Relaxed point defects in Sc6CuPd6Al16 (Fm-3m)

Each is one defect in a periodic cell, named by the atoms that it adds and removes. Nearby atoms may have rearranged, and its site needn't be the most stable one. Unless it was free, the lattice is the bulk crystal's, which may come from another functional.

One interstitial N atom (Al32Cu2NPd12Sc12, net moment 0.3 μB), relaxed in r2SCAN with the lattice free:
59
Lattice="-6.1784 0 6.1784 6.1784 0 6.1784 0 12.3943 0" pbc="T T T"
Al -1.444 4.688 1.457
Al -1.444 7.617 1.457
Al -2.024 2.022 2.037
Al -2.024 10.283 2.037
Sc 0.03 12.35 2.363
Pd 0.03 3.074 3.089
Pd -3.059 6.153 3.072
Pd 0.03 9.231 3.089
Pd -3.059 12.35 3.072
Sc 0.03 6.153 3.924
Al -4.094 2.022 4.107
Al -2.048 4.076 4.083
Al 2.109 4.076 4.083
Al -2.048 8.229 4.083
Al 2.109 8.229 4.083
Al -4.094 10.283 4.107
Al -1.442 1.452 4.689
Al 1.503 1.452 4.689
Al -4.673 4.688 4.686
Al -4.673 7.617 4.686
Al -1.442 10.853 4.689
Al 1.503 10.853 4.689
Sc -6.148 2.37 6.161
Pd -3.041 3.074 6.161
Pd 3.102 3.074 6.161
Sc 0.03 3.93 6.161
Cu -6.148 6.153 6.161
Sc -2.207 6.153 6.161
N 0.03 6.153 6.161
Sc 2.268 6.153 6.161
Sc 0.03 8.375 6.161
Pd -3.041 9.231 6.161
Pd 3.102 9.231 6.161
Sc -6.148 9.935 6.161
Sc -3.768 12.35 6.161
Cu 0.03 12.35 6.161
Sc 3.828 12.35 6.161
Al -1.442 1.452 7.633
Al 1.503 1.452 7.633
Al -4.673 4.688 7.636
Al -4.673 7.617 7.636
Al -1.442 10.853 7.633
Al 1.503 10.853 7.633
Al -4.094 2.022 8.215
Al -2.048 4.076 8.239
Al 2.109 4.076 8.239
Al -2.048 8.229 8.239
Al 2.109 8.229 8.239
Al -4.094 10.283 8.215
Sc 0.03 6.153 8.398
Pd 0.03 3.074 9.233
Pd 0.03 9.231 9.233
Pd -3.059 6.153 9.25
Pd -3.059 12.35 9.25
Sc 0.03 12.35 9.959
Al -2.024 2.022 10.285
Al -2.024 10.283 10.285
Al -1.444 4.688 10.865
Al -1.444 7.617 10.865
